Relaxed crystal structures

BaInIO6 (P312), relaxed in PBE:
{"group": "P312", "cell": {"a": 5.507, "c": 5.714}, "sites": [["Ba", "1a", 0, 0, 0], ["In", "1d", "1/3", "2/3", 0.5], ["I", "1f", "2/3", "1/3", 0.5], ["O", "6l", 0.3965, 0.0371, 0.3051]]}

LiBaInP2 (P21/c), relaxed in PBE:
{"group": "P2_1/c", "cell": {"a": 7.499, "b": 8.886, "c": 7.598, "beta": 89.56}, "sites": [["Ba", "4e", 0.0078, 0.8737, 0.7449], ["In", "4e", 0.6236, 0.8651, 0.0839], ["Li", "4e", 0.6187, 0.384, 0.0874], ["P", "4e", 0.2751, 0.8826, 0.0774], ["P", "4e", 0.267, 0.375, 0.0854]]}

NaBaInP2 (P21/c), relaxed in PBE:
{"group": "P2_1/c", "cell": {"a": 7.534, "b": 9.306, "c": 7.845, "beta": 90.36}, "sites": [["Ba", "4e", 0.0067, 0.8792, 0.7426], ["In", "4e", 0.6282, 0.8656, 0.0777], ["Na", "4e", 0.6287, 0.3856, 0.0844], ["P", "4e", 0.2753, 0.8897, 0.0656], ["P", "4e", 0.2482, 0.3583, 0.0986]]}

LiBaInP2 (C2/m), relaxed in PBE:
{"group": "I2/m", "cell": {"a": 15.04, "b": 4.364, "c": 7.651, "beta": 90.62}, "sites": [["Ba", "4i", 0.252, 0, 0.4945], ["In", "4i", 0.0631, 0, 0.8249], ["Li", "4i", 0.5589, 0, 0.832], ["P", "4i", 0.8895, 0, 0.8392], ["P", "4i", 0.3817, 0, 0.8408]]}

LiBaInP2 (C2/c), relaxed in PBE:
{"group": "C2/c", "cell": {"a": 15.033, "b": 8.826, "c": 7.602, "beta": 89.72}, "sites": [["Ba", "4e", 0, 0.3798, 0.25], ["Ba", "4e", 0, 0.8698, 0.25], ["In", "8f", 0.3131, 0.6153, 0.0853], ["Li", "8f", 0.3084, 0.1323, 0.0862], ["P", "8f", 0.1393, 0.629, 0.0764], ["P", "8f", 0.1322, 0.1278, 0.0848]]}
